Relaxed point defects in KBa3ZnTa3N8 (P21/c)

Each is one defect in a periodic cell, named by the atoms that it adds and removes. Nearby atoms may have rearranged, and its site needn't be the most stable one. Unless it was free, the lattice is the bulk crystal's, which may come from another functional.

Ba in place of one N atom (Ba25K8N63Ta24Zn8, charge +4, atomic moments summing to 0.6 μB), loosely relaxed in r2SCAN:
128
Lattice="11.8592 0 0.001 0 11.9212 0 -0.2414 0 16.3683" pbc="T T T"
N 11.796 3.721 0.157
N 3.149 3.988 0.353
N 5.498 8.723 0.418
Ba 9.683 6.17 0.542
Ba 10.298 10.586 0.588
Ba 4.337 11.11 0.658
Zn 1.609 3.102 0.962
Zn 7.505 3.532 1.09
Ta 7.236 8.924 1.112
N 11.651 7.983 1.217
Ta 1.532 8.707 1.205
N 1.5 10.714 1.232
Ba 4.408 6.358 1.3
N 7.51 10.874 1.327
N 7.07 5.252 1.893
N 1.407 1.703 2.215
N 7.679 1.876 2.21
Ba 10.37 2.492 2.349
Ba 0.472 5.7 2.336
Ba 4.76 3.001 2.632
N 2.433 7.819 2.745
Ta 1.178 11.846 2.818
Ta 7.21 0.17 2.853
N 7.457 8.061 2.906
N 5.251 0.251 3.064
N 11.123 11.676 3.188
Ta 7.749 6.202 3.368
K 10.025 8.978 3.418
K 4.766 9.161 3.482
N 9.723 5.811 3.553
N 3.514 5.261 3.943
Ta 2.506 6.861 4.412
N 2.309 11.414 4.362
N 8.224 11.71 4.512
Ta 4.159 0.104 4.708
K 1.612 3.027 4.691
Ta 10.127 0.206 4.843
K 7.671 2.965 4.853
N 0.673 6.383 5.039
N 10.4 2.113 5.121
N 6.766 5.895 5.07
Ta 10.562 6.212 5.333
N 4.019 1.888 5.443
Ta 4.858 5.717 5.429
N 3.894 7.497 5.681
Ba 0.864 9.318 5.742
Ba 7.162 8.713 5.843
N 5.027 10.798 5.857
N 10.001 7.883 5.973
N 10.788 11.197 6.344
N 10.297 4.935 6.783
Ta 10.516 2.952 6.94
Zn 4.14 9.426 6.931
Ba 7.213 0.054 7.077
Ba 1.535 0.472 7.087
Ta 4.539 2.784 7.133
N 4.506 4.786 7.059
Zn 10.03 9.536 7.116
Ba 1.553 5.064 7.532
N 6.323 2.459 7.59
N 0.382 2.774 7.667
Ba 7.546 4.85 7.652
N 2.469 9.717 7.901
N 9.264 2.326 8.244
N 8.436 9.631 8.252
N 5.498 9.099 8.423
N 3.411 2.136 8.533
N 11.414 9.281 8.59
Ba 10.163 6.973 8.79
Ba 4.262 6.837 8.851
Ba 10.252 11.731 9.227
Zn 7.536 2.317 9.273
Ta 1.288 9.042 9.25
Zn 1.643 2.506 9.362
N 1.482 7.065 9.412
Ta 7.106 8.943 9.405
Ba 4.31 11.53 9.376
N 7.456 6.989 9.584
N 0.72 0.919 10.125
N 6.641 0.845 10.203
N 7.43 4.038 10.356
N 1.48 4.195 10.379
Ba 10.649 3.098 10.581
Ba 4.719 2.943 10.834
Ta 1.094 5.939 10.961
N 1.567 9.921 11.008
Ta 7.081 5.746 11.051
N 5.117 5.779 11.242
N 7.039 9.856 11.186
N 10.998 6.022 11.261
K 9.837 8.959 11.512
Ta 1.48 11.794 11.5
Ta 7.299 11.741 11.63
K 4.074 8.956 11.671
N 9.198 0.314 11.947
N 3.311 0.506 11.882
N 2.141 6.458 12.549
N 8.108 5.952 12.745
K 1.594 2.898 12.829
K 7.787 2.863 12.844
Ta 10.048 5.71 12.948
Ta 4.009 5.916 12.856
N 0.381 11.895 13.124
N 6.228 0.142 13.272
N 10.551 3.876 13.437
Ta 4.271 0.057 13.543
Ta 10.33 11.857 13.506
Ba 0.959 8.951 13.622
N 4.112 4.196 13.762
Ba 6.65 9.154 13.898
N 4.786 7.186 13.999
N 10.088 10.101 14.137
N 3.882 10.255 14.194
N 10.721 6.861 14.307
Zn 9.686 8.362 14.792
N 3.714 1.211 15.04
N 10.166 1.07 15.141
Ba 6.646 5.537 15.061
Ba 1.222 5.653 15.069
Ta 10.275 3.074 15.227
Zn 3.893 8.491 15.208
Ta 4.069 3.124 15.412
Ba 1.166 0.59 15.606
Ba 7.28 1.036 15.71
N 8.628 3.602 15.954
N 2.168 8.001 16.03
N 8.25 8.374 16.123
N 5.733 3.185 16.222

Ba in place of one N atom (Ba25K8N63Ta24Zn8, charge -2, atomic moments summing to 0.5 μB), loosely relaxed in r2SCAN:
128
Lattice="11.8592 0 0.001 0 11.9212 0 -0.2414 0 16.3683" pbc="T T T"
N 11.429 8.655 0.446
N 9.352 4.063 0.456
N 5.498 8.44 0.623
Ba 4.212 10.886 0.619
Ba 10.259 11.028 0.742
Ta 7.285 8.785 1.101
Zn 7.53 3.561 1.212
Ba 4.478 6.012 1.211
Ta 1.281 8.82 1.211
N 7.479 10.77 1.185
Zn 1.686 3.402 1.419
N 1.531 10.789 1.417
Ba 10.055 6.567 1.555
N 7.43 1.731 2.176
N 0.637 4.906 2.189
N 2.054 1.731 2.374
N 6.631 4.896 2.445
Ba 4.728 2.702 2.507
Ba 10.538 3.024 2.689
N 7.757 7.882 2.808
Ta 7.158 11.876 2.763
Ta 1.363 0.077 2.942
N 1.267 7.916 2.999
N 11.27 0.307 3.14
N 5.239 11.712 3.18
K 3.954 8.928 3.417
Ta 1.485 6.037 3.458
Ta 7.454 6.116 3.605
N 3.406 5.608 3.732
K 10.199 9.066 3.669
N 9.241 5.391 4.004
N 8.311 11.352 4.283
N 2.351 11.459 4.592
Ta 10.105 0.138 4.711
K 7.44 3.021 4.671
Ta 4.24 0.09 4.85
K 1.771 2.921 4.856
N 0.521 5.858 5.148
N 4.501 1.991 5.243
N 6.352 6.335 5.204
N 9.825 1.919 5.436
Ta 4.405 6.108 5.38
Ta 10.436 5.92 5.48
Ba 6.97 9.056 5.592
Ba 1.097 8.661 5.82
N 10.917 10.861 5.912
N 3.833 7.777 6.019
N 10.096 7.674 6.063
N 5.013 10.992 6.242
N 4.195 4.844 6.865
Ba 7.449 0.44 6.975
Ta 4.547 2.883 7.02
N 10.131 4.766 7.028
Zn 10.054 9.462 7.034
Ta 10.382 2.778 7.122
Zn 4.136 9.429 7.109
Ba 1.213 11.919 7.167
N 0.357 2.505 7.483
Ba 1.491 4.876 7.544
Ba 7.377 5.166 7.495
N 6.282 2.795 7.764
N 8.299 9.886 7.872
N 3.323 2.144 8.285
N 2.514 9.676 8.265
N 9.351 1.974 8.507
N 11.381 9.314 8.575
N 5.446 9.148 8.68
Ba 10.309 6.827 8.848
Ba 4.132 6.903 8.946
Zn 1.514 2.307 9.217
Zn 7.625 2.531 9.342
Ta 7.24 9.081 9.253
Ba 4.36 11.617 9.263
N 1.312 6.987 9.377
N 7.689 7.165 9.403
Ta 1.169 8.98 9.416
Ba 10.118 11.542 9.517
N 0.711 0.771 10.157
N 1.523 4.031 10.247
N 6.612 1.078 10.291
N 8.026 4.228 10.316
Ba 4.641 3.001 10.547
Ba 10.539 3 10.936
Ta 1.181 5.745 10.936
Ta 7.444 5.916 10.897
N 5.518 5.666 10.951
N 7.536 10.039 10.972
N 11.07 5.751 11.217
N 1.175 9.766 11.254
Ta 1.38 11.671 11.603
Ta 7.375 11.875 11.613
K 10.082 8.872 11.684
K 3.895 9.001 11.716
N 3.296 0.191 11.871
N 2.78 6.374 11.958
N 9.178 0.585 12.058
Ta 4.511 5.81 12.605
N 8.286 6.583 12.564
K 1.817 2.773 12.731
K 7.289 2.999 12.762
Ta 10.122 5.893 12.916
N 0.325 0.055 13.242
N 6.247 11.868 13.211
N 4.329 4.013 13.412
Ta 4.312 11.833 13.553
Ta 10.234 11.9 13.635
N 9.735 4.139 13.727
Ba 6.996 9.058 13.695
N 4.976 7.069 13.979
N 10.997 7.094 14.104
Ba 0.838 9.306 14.094
N 9.893 10.122 14.155
N 4.054 10.122 14.26
Ba 2.276 6.192 14.535
N 3.997 1.19 15.032
Ba 7.233 5.653 15.084
Ta 4.18 3.164 15.21
Zn 9.937 8.375 15.208
N 9.903 0.99 15.264
Ta 9.645 2.975 15.299
Zn 4.203 8.404 15.278
Ba 6.976 0.965 15.681
Ba 1.169 1.14 15.746
Ba -0.118 4.958 15.826
N 8.176 8.058 16.111
N 5.758 3.487 16.19
N 2.67 3.85 16.249
N 2.388 8.311 16.328

Ba in place of one N atom (Ba25K8N63Ta24Zn8, charge -4, atomic moments summing to 0.6 μB), loosely relaxed in r2SCAN:
128
Lattice="11.8592 0 0.001 0 11.9212 0 -0.2414 0 16.3683" pbc="T T T"
N 3.347 3.729 0.067
N 11.417 8.56 0.449
N 9.405 4.017 0.489
Ba 4.248 10.876 0.592
N 5.456 8.497 0.671
Ba 10.274 10.979 0.708
Ta 7.263 8.776 1.148
Zn 7.594 3.476 1.196
Zn 1.657 3.561 1.175
Ta 1.29 8.823 1.163
N 7.531 10.742 1.267
N 1.508 10.815 1.331
Ba 4.361 6.167 1.407
Ba 10.01 6.494 1.807
N 0.654 5.004 2.103
N 7.505 1.708 2.197
N 1.805 1.826 2.264
N 6.578 4.856 2.303
Ba 4.718 2.734 2.415
Ba 10.66 2.995 2.67
Ta 7.166 11.888 2.802
Ta 1.304 0.112 2.867
N 7.695 7.864 2.864
N 1.413 8.021 2.973
N 11.212 0.201 3.126
N 5.218 11.776 3.13
Ta 1.331 6.147 3.49
K 3.955 9.023 3.497
Ta 7.339 6.045 3.58
K 10.181 9.143 3.636
N 3.262 5.569 3.798
N 9.003 5.308 4.212
N 8.261 11.4 4.387
N 2.342 11.565 4.51
K 7.449 2.942 4.644
Ta 10.094 0.152 4.743
Ta 4.231 0.15 4.805
K 1.821 3.063 4.772
N 6.194 6.284 5.146
N 4.458 2.04 5.225
N 9.922 1.974 5.35
Ta 10.534 6.02 5.383
N 0.675 6.057 5.365
Ta 4.273 6.104 5.408
Ba 6.954 8.993 5.569
Ba 1.104 8.716 5.829
N 10.089 7.73 6.01
N 3.815 7.822 6.048
N 10.906 10.953 6.023
N 4.975 11.014 6.19
N 4.099 4.84 6.909
Ba 7.397 0.406 6.992
Ta 4.521 2.901 7.022
N 10.245 4.747 6.951
Zn 10.052 9.455 7.028
Ba 1.303 0.071 7.113
Ta 10.433 2.786 7.082
Zn 4.124 9.482 7.11
Ba 7.477 5.15 7.289
N 0.387 2.486 7.556
Ba 1.428 4.881 7.624
N 6.275 2.82 7.72
N 8.281 9.877 7.837
N 3.351 2.117 8.319
N 2.495 9.69 8.275
N 9.331 2.018 8.447
N 11.344 9.257 8.621
N 5.438 9.217 8.693
Ba 10.304 6.793 8.812
Ba 4.132 6.946 8.866
Ta 7.239 9.07 9.22
Zn 1.558 2.312 9.275
Zn 7.613 2.539 9.283
N 7.609 7.118 9.272
Ba 4.371 11.63 9.321
Ta 1.161 8.978 9.437
Ba 10.167 11.563 9.426
N 1.356 6.999 9.515
N 0.706 0.792 10.21
N 6.668 1.049 10.267
N 7.886 4.207 10.315
N 1.596 4.023 10.355
Ba 4.709 3.047 10.531
Ta 7.317 5.924 10.815
Ba 10.519 2.979 10.877
N 7.61 10.015 10.935
Ta 1.168 5.719 11.04
N 5.378 5.764 10.965
N 11.036 5.667 11.167
N 1.185 9.769 11.262
Ta 1.409 11.665 11.622
Ta 7.452 11.849 11.583
K 3.851 8.905 11.69
K 10.094 8.932 11.68
N 3.327 0.174 11.871
N 9.257 0.577 12.042
N 2.634 6.359 12.244
N 8.176 6.59 12.456
Ta 4.435 5.796 12.673
K 1.832 2.759 12.787
K 7.281 2.998 12.822
Ta 10.006 5.893 12.816
N 6.317 11.796 13.167
N 0.404 11.919 13.288
N 4.341 3.968 13.418
Ta 4.388 11.755 13.517
Ta 10.31 11.917 13.643
Ba 6.99 8.991 13.671
N 9.637 4.208 13.778
N 10.805 7.205 13.924
Ba 0.868 9.146 14.026
N 4.988 6.983 14.067
N 4.115 10.037 14.202
N 9.889 10.178 14.22
Ba 2.366 5.864 14.845
N 4.087 1.064 15.018
Ta 4.39 3.023 15.188
Ba 7.256 5.638 15.169
Zn 9.881 8.376 15.237
N 10.161 1.033 15.292
Ta 9.671 2.965 15.319
Zn 4.193 8.358 15.286
Ba 7.134 0.816 15.652
Ba 1.245 1.163 15.754
Ba 11.405 5.357 15.814
N 6.065 3.251 15.993
N 8.124 8.097 16.119
N 2.368 8.253 16.265

Ba in place of one K atom (Ba25K7N64Ta24Zn8, charge +1), loosely relaxed in r2SCAN:
128
Lattice="11.8592 0 0.001 0 11.9212 0 -0.2414 0 16.3683" pbc="T T T"
N 9.361 3.767 0.027
N 3.491 3.822 0.326
N 5.586 8.658 0.405
N 11.506 8.567 0.463
Ba 10.254 10.878 0.602
Ba 4.382 10.987 0.697
Zn 1.711 3.458 1.148
Zn 7.634 3.589 1.07
Ba 10.353 6.188 1.126
Ta 1.394 8.821 1.099
Ba 4.406 6.325 1.207
Ta 7.264 8.878 1.221
N 1.599 10.796 1.231
N 7.53 10.854 1.355
N 0.836 5.013 2.049
N 6.794 5.119 1.985
N 1.571 1.745 2.179
N 7.672 1.883 2.165
Ba 10.683 2.829 2.414
Ba 4.792 3.014 2.637
Ta 7.241 0.178 2.848
N 1.741 7.942 2.845
Ta 1.248 11.917 2.79
N 7.29 8.032 3.032
N 5.287 0.248 3.07
N 11.165 11.8 3.101
Ta 1.618 6.09 3.402
Ta 7.489 6.131 3.421
K 4.252 8.965 3.545
K 9.919 9.026 3.476
N 9.385 5.667 3.724
N 3.449 5.45 3.782
N 2.366 11.378 4.333
N 8.265 11.715 4.505
K 1.583 3.068 4.625
Ta 4.194 0.11 4.703
Ta 10.177 0.209 4.773
K 7.751 3.009 4.75
N 0.532 6.078 5.046
N 10.452 2.106 5.141
N 6.463 5.807 5.073
Ta 10.45 6.095 5.341
N 3.989 1.906 5.417
Ta 4.52 5.928 5.384
Ba 1.05 8.938 5.53
Ba 6.995 8.733 5.784
N 5.031 10.858 5.922
N 4.21 7.673 5.999
N 10.077 7.827 5.995
N 10.911 11.094 6.174
Ba 1.477 0.384 6.889
N 4.132 4.798 6.94
N 10.172 4.895 6.879
Ta 10.42 2.909 6.962
Zn 4.133 9.436 6.981
Ba 7.203 0.146 7.107
Ta 4.375 2.827 7.123
Zn 10.086 9.562 7.078
Ba 1.405 5.035 7.526
Ba 7.408 4.896 7.565
N 6.149 2.605 7.688
N 0.213 2.652 7.827
N 2.371 9.807 7.826
N 9.09 2.228 8.144
N 8.394 9.658 8.161
N 3.253 2.125 8.512
N 5.404 9.225 8.613
N 11.353 9.347 8.742
Ba 4.259 6.841 8.833
Ba 10.081 7.051 8.771
Ta 1.29 9.092 9.229
Zn 7.444 2.356 9.273
Ba 10.366 11.803 9.251
Zn 1.51 2.447 9.395
N 1.527 7.108 9.398
Ta 7.101 8.997 9.399
Ba 4.182 11.51 9.43
N 7.347 7.014 9.53
N 6.623 0.812 10.177
N 7.516 4.074 10.369
N 1.405 4.23 10.413
Ba 10.429 3.245 10.485
N 0.634 1.122 10.59
Ba 4.707 2.93 10.763
N 1.771 10.026 10.906
Ta 7.088 5.786 11.042
Ta 1.11 6.011 10.962
N 7.13 9.817 11.219
N 5.135 5.726 11.301
N 11.028 6.137 11.257
K 9.826 8.919 11.589
Ta 7.373 11.717 11.583
K 4.173 8.835 11.734
Ta 1.511 11.78 11.692
N 9.284 0.232 11.85
N 3.287 0.62 12.101
N 2.188 6.43 12.569
N 8.147 6.17 12.679
Ba 1.399 2.984 12.818
Ta 4.025 5.781 12.928
Ta 10.066 5.774 12.94
K 7.642 2.921 12.954
N 6.373 0.116 13.255
N 10.365 3.867 13.301
N 0.42 11.631 13.321
N 3.846 3.936 13.534
Ta 10.313 11.757 13.503
Ta 4.439 0.025 13.609
Ba 0.951 8.901 13.785
Ba 6.912 9.153 13.978
N 4.829 6.895 14.216
N 9.842 10.061 14.164
N 4.1 10.188 14.172
N 10.792 6.813 14.335
N 10.029 1.082 14.997
Ta 10.359 3.049 15.13
N 4.128 1.129 15.201
Zn 4.043 8.442 15.184
Zn 9.961 8.35 15.236
Ta 4.334 3.115 15.292
Ba 1.295 5.686 15.316
Ba 7.125 5.828 15.278
Ba 1.356 0.83 15.723
Ba 7.317 1.028 15.762
N 0.252 3.206 15.809
N 6.136 3.375 15.765
N 2.32 8.151 16.115
N 8.312 8.21 16.359

Zn in place of one N atom (Ba24K8N63Ta24Zn9, charge +1), loosely relaxed in r2SCAN:
128
Lattice="11.8592 0 0.001 0 11.9212 0 -0.2414 0 16.3683" pbc="T T T"
N 8.979 3.839 0.041
N 0.088 3.653 0.172
N 5.387 8.563 0.589
N 11.266 8.615 0.557
Ba 4.199 10.959 0.636
Ba 10.319 11.028 0.741
Ba 9.781 6.439 1.037
Ta 7.204 8.841 0.996
Ba 4.517 6.014 1.059
N 7.473 10.821 1.123
Zn 7.411 3.541 1.181
Ta 1.188 8.616 1.213
Zn 0.561 5.11 1.372
N 1.508 10.602 1.374
Zn 2.021 3.386 1.633
N 2.199 1.495 2.158
N 7.6 1.748 2.194
N 6.665 4.887 2.393
Ba 4.798 2.692 2.553
Ba 10.261 2.945 2.599
N 7.716 7.868 2.647
Ta 7.239 11.889 2.745
Ta 1.403 11.866 2.87
N 11.336 0.373 3.063
N 1.445 7.972 3.104
N 5.327 11.805 3.168
Ta 1.668 6.084 3.411
K 4.052 8.898 3.375
Ta 7.54 6.123 3.51
K 10.217 8.906 3.519
N 3.573 5.86 3.719
N 9.371 5.449 3.818
N 8.414 11.29 4.214
N 2.398 11.378 4.527
Ta 10.191 0.12 4.65
K 7.414 3.053 4.731
Ta 4.256 0.103 4.814
K 1.58 2.751 4.787
N 0.617 5.668 4.958
N 4.356 2.014 5.209
N 6.539 6.314 5.185
N 9.88 1.896 5.403
Ta 10.537 5.912 5.356
Ta 4.586 6.169 5.389
Ba 7.021 9.031 5.593
Ba 1.224 8.767 5.751
N 11.054 10.874 5.836
N 10.306 7.665 5.974
N 4.095 7.849 6.068
N 5.088 11.08 6.216
Ba 7.514 0.375 6.919
N 10.16 4.807 6.927
N 4.321 4.885 6.854
Zn 10.168 9.49 6.927
Ta 4.531 2.894 6.99
Ta 10.38 2.817 7.086
Zn 4.218 9.559 7.116
Ba 1.291 0.078 7.173
N 0.326 2.566 7.546
Ba 1.562 4.896 7.514
Ba 7.413 5.06 7.541
N 6.274 2.656 7.688
N 8.434 9.76 7.877
N 3.3 2.26 8.296
N 2.593 9.751 8.274
N 9.306 2.095 8.497
N 11.454 9.365 8.514
N 5.53 9.303 8.701
Ba 4.227 7.032 8.824
Ba 10.245 6.965 8.755
Zn 1.551 2.387 9.253
Zn 7.539 2.453 9.337
Ta 7.299 9.09 9.272
Ba 4.465 11.752 9.278
N 1.434 7.057 9.39
Ta 1.222 9.052 9.389
N 7.55 7.119 9.451
Ba 10.149 11.547 9.507
N 0.704 0.88 10.201
N 1.482 4.128 10.285
N 7.478 4.204 10.331
N 6.643 1.071 10.446
Ba 4.705 3.139 10.604
Ba 10.605 3.035 10.771
Ta 1.137 5.867 10.917
Ta 7.151 5.941 10.96
N 7.688 10.054 10.973
N 11.054 5.898 11.226
N 5.205 6.034 11.236
N 1.133 9.852 11.225
Ta 1.425 11.746 11.594
K 3.776 8.898 11.653
Ta 7.445 11.845 11.705
K 10.122 8.935 11.785
N 3.341 0.226 11.854
N 9.234 0.656 12.138
N 2.252 6.284 12.491
N 8.154 6.332 12.62
K 1.733 2.867 12.74
K 7.588 2.996 12.818
Ta 4.123 5.803 12.855
Ta 10.058 5.893 12.918
N 0.455 0.195 13.281
N 6.296 11.716 13.303
N 4.287 3.927 13.363
Ta 4.335 11.76 13.528
N 10.274 4.077 13.619
Ta 10.384 0.135 13.662
Ba 6.755 8.933 13.655
Ba 0.916 9.27 14.04
N 10.817 7.149 14.098
N 3.906 10.056 14.204
N 4.766 6.879 14.265
N 10.041 10.318 14.274
N 3.979 1.065 15.017
Ba 7.051 5.6 15.002
Ba 1.24 5.751 14.954
Ta 4.235 3.027 15.152
Zn 9.869 8.535 15.173
N 10.136 1.262 15.265
Zn 3.924 8.343 15.3
Ta 10.21 3.242 15.407
Ba 7.253 1.005 15.688
Ba 1.26 1.224 15.868
N 8.011 8.131 15.918
N 5.832 3.315 16.082
N 2.164 7.994 16.229
N 2.83 3.656 16.277

Zn in place of one N atom (Ba24K8N63Ta24Zn9, charge +3), loosely relaxed in r2SCAN:
128
Lattice="11.8592 0 0.001 0 11.9212 0 -0.2414 0 16.3683" pbc="T T T"
N 9.296 3.878 0.186
Zn 0.052 4.044 0.403
N 11.459 8.707 0.428
N 5.533 8.565 0.562
Ba 4.32 10.886 0.646
Ba 10.286 11.048 0.677
Ba 4.622 6.116 1.077
Ta 7.329 8.815 1.061
Zn 7.597 3.501 1.186
Ta 1.294 8.917 1.206
N 7.557 10.792 1.232
Ba 10.119 6.544 1.268
N 1.557 10.905 1.334
Zn 2.124 3.604 1.533
N 0.739 5.07 1.818
N 7.659 1.746 2.239
N 1.685 1.902 2.251
N 6.727 4.885 2.286
Ba 4.929 2.757 2.517
N 7.809 7.835 2.708
Ta 7.252 11.901 2.814
Ta 1.271 0.158 2.883
Ba 10.36 2.889 2.876
N 1.308 7.989 2.983
N 5.305 11.861 3.093
N 11.187 0.174 3.152
Ta 1.508 6.101 3.314
K 3.977 8.986 3.437
Ta 7.537 6.075 3.504
N 3.39 5.643 3.599
K 10.184 9.024 3.61
N 9.325 5.37 3.909
N 8.29 11.313 4.387
N 2.352 11.638 4.46
Ta 10.102 0.073 4.795
Ta 4.263 0.168 4.759
K 7.415 3.015 4.814
K 1.77 2.958 4.877
N 0.551 5.774 4.969
N 6.387 6.233 5.087
N 4.498 2.056 5.172
Ta 4.434 6.099 5.284
N 9.898 1.905 5.416
Ta 10.483 5.916 5.416
Ba 6.972 8.979 5.615
Ba 1.088 8.71 5.799
N 3.952 7.789 5.945
N 10.183 7.663 6.021
N 10.965 10.884 6.041
N 4.982 11.033 6.139
N 4.181 4.881 6.79
Ba 7.366 0.356 7.048
Ta 4.51 2.916 6.973
N 10.175 4.802 6.988
Zn 10.08 9.411 7.034
Zn 4.123 9.504 7.041
Ba 1.343 0.122 7.109
Ta 10.359 2.815 7.12
Ba 7.385 5.115 7.498
N 0.293 2.563 7.617
Ba 1.481 4.92 7.575
N 6.22 2.766 7.739
N 8.345 9.787 7.91
N 3.262 2.211 8.228
N 2.483 9.674 8.176
N 9.257 2.124 8.512
N 11.367 9.202 8.634
N 5.446 9.266 8.605
Ba 4.19 6.978 8.777
Ba 10.201 6.849 8.871
Zn 1.548 2.366 9.264
Ta 7.194 9.072 9.254
Ba 4.353 11.689 9.283
Zn 7.51 2.514 9.351
N 7.457 7.102 9.396
Ta 1.2 9 9.414
Ba 10.205 11.564 9.373
N 1.466 7.02 9.519
N 0.733 0.844 10.202
N 6.618 1.01 10.32
N 1.577 4.088 10.328
N 7.446 4.25 10.365
Ba 4.651 3.155 10.518
Ba 10.558 2.964 10.795
Ta 1.187 5.793 11.016
Ta 7.12 5.997 10.964
N 7.474 9.964 11.011
N 1.221 9.852 11.23
N 11.096 5.757 11.308
N 5.185 6.109 11.296
K 3.877 8.876 11.637
Ta 1.44 11.747 11.613
Ta 7.413 11.803 11.607
K 10.031 8.925 11.663
N 3.342 0.282 11.893
N 9.276 0.476 11.971
N 8.22 6.554 12.541
N 2.273 6.172 12.629
K 1.806 2.888 12.797
K 7.258 2.9 12.767
Ta 4.167 5.752 12.932
Ta 10.008 5.854 12.92
N 0.435 0.169 13.306
N 6.335 11.8 13.264
N 4.414 3.856 13.353
N 9.723 3.977 13.479
Ta 4.387 11.803 13.522
Ta 10.347 0.027 13.552
Ba 6.861 8.983 13.694
Ba 0.929 9.238 13.961
N 10.856 6.928 14.23
N 4.007 10.084 14.189
N 10.041 10.203 14.164
N 4.779 6.777 14.401
N 4.078 1.108 15.053
N 9.938 1.191 15.133
Ta 10.031 3.118 15.149
Ba 7.226 5.657 15.07
Zn 9.949 8.45 15.146
Ta 4.356 3.069 15.17
Ba 1.444 6.025 15.174
Zn 4.058 8.387 15.271
Ba 7.176 0.883 15.713
Ba 1.415 1.073 15.81
N 6.008 3.301 16.036
N 8.183 8.126 16.021
N 2.93 3.75 16.302
N 2.34 8.275 16.329

Zn in place of one N atom (Ba24K8N63Ta24Zn9, charge -1), loosely relaxed in r2SCAN:
128
Lattice="11.8592 0 0.001 0 11.9212 0 -0.2414 0 16.3683" pbc="T T T"
N 3.468 3.648 0.208
N 9.431 3.705 0.15
N 11.494 8.56 0.44
N 5.579 8.541 0.468
Ba 4.296 10.834 0.632
Ba 10.325 10.867 0.615
Zn 1.607 3.338 0.956
Zn 7.674 3.492 1.077
Ba 10.231 6.217 1.094
Ba 4.273 6.239 1.184
Ta 1.348 8.653 1.2
Ta 7.303 8.803 1.168
N 1.567 10.701 1.277
N 7.56 10.777 1.318
Zn 1.013 5.363 1.897
N 6.812 5.039 1.981
N 1.473 1.66 2.054
N 7.603 1.782 2.187
Ba 4.871 2.914 2.45
Ba 10.622 2.742 2.498
Ta 7.21 0.056 2.836
Ta 1.223 11.874 2.8
N 7.51 7.981 2.958
N 5.26 0.052 3.083
N 11.14 11.774 3.188
N 1.518 8.493 3.268
Ta 7.553 6.082 3.394
K 10.165 8.955 3.421
K 4.198 9.101 3.597
N 9.406 5.558 3.759
N 3.433 5.814 3.806
Ta 1.651 6.68 3.825
N 2.341 11.632 4.435
K 1.736 3.167 4.45
N 8.208 11.563 4.503
Ta 4.198 0.253 4.742
K 7.602 2.999 4.736
Ta 10.09 0.17 4.818
N 6.51 5.871 5.044
N 4.238 2.145 5.202
N 10.213 2.071 5.199
Ta 4.592 6.084 5.389
Ta 10.454 6.149 5.36
N 0.551 6.484 5.413
Ba 7.094 8.818 5.65
Ba 0.942 9.241 5.825
N 9.792 7.799 5.991
N 4.425 7.823 6.074
N 4.89 11.138 6.163
N 10.799 11.148 6.3
N 4.191 4.913 6.918
N 10.203 4.905 6.856
Ba 1.47 0.454 7.013
Ta 4.443 2.942 7.02
Ta 10.386 2.924 6.993
Ba 7.24 0.236 7.119
Zn 4.198 9.53 7.083
Zn 9.985 9.491 7.073
Ba 1.444 5.01 7.538
Ba 7.438 4.986 7.54
N 6.166 2.701 7.726
N 0.227 2.673 7.756
N 2.444 9.763 8.066
N 8.32 9.771 8.093
N 3.224 2.247 8.321
N 9.135 2.285 8.277
N 11.344 9.231 8.631
Ba 10.137 6.922 8.805
Ba 4.214 6.955 8.816
N 5.383 9.321 8.779
Ba 10.305 11.717 9.194
Zn 7.457 2.433 9.33
Ta 1.22 9.024 9.334
Ba 4.26 11.686 9.328
Zn 1.528 2.469 9.365
N 1.46 7.046 9.443
Ta 7.138 9.04 9.39
N 7.38 7.048 9.46
N 6.657 0.845 10.199
N 0.754 0.879 10.259
N 7.492 4.133 10.407
N 1.537 4.16 10.42
Ba 4.604 3.049 10.676
Ba 10.502 3.052 10.676
Ta 1.137 5.902 10.996
Ta 7.078 5.866 11.003
N 1.395 9.819 11.142
N 5.122 5.826 11.216
N 7.382 9.83 11.191
N 11.036 5.915 11.26
K 10.026 8.906 11.589
Ta 1.478 11.699 11.617
Ta 7.444 11.731 11.58
K 4.016 8.874 11.659
N 3.352 0.328 11.945
N 9.319 0.359 11.864
N 2.234 6.438 12.557
N 8.108 6.352 12.633
K 1.524 2.817 12.861
K 7.438 2.906 12.933
Ta 4.073 5.783 12.876
Ta 9.976 5.76 12.918
N 6.41 11.909 13.243
N 0.416 11.821 13.262
N 10.014 3.863 13.36
N 4.045 3.919 13.453
Ta 4.463 11.811 13.533
Ta 10.326 11.786 13.504
Ba 6.949 9 13.833
Ba 0.97 8.948 13.903
N 9.939 10.05 14.131
N 4.894 6.869 14.175
N 4.134 10.073 14.158
N 10.802 6.789 14.268
N 9.961 1.029 15.032
N 4.114 1.026 15.086
Ta 10.299 2.996 15.124
Ba 1.298 5.566 15.083
Ta 4.365 3.004 15.2
Zn 4.079 8.338 15.197
Zn 9.974 8.33 15.187
Ba 7.089 5.72 15.283
N 0.266 3.12 15.571
Ba 1.382 0.773 15.683
Ba 7.279 0.879 15.745
N 6.135 3.231 15.811
N 8.287 8.113 16.239
N 2.376 8.199 16.199
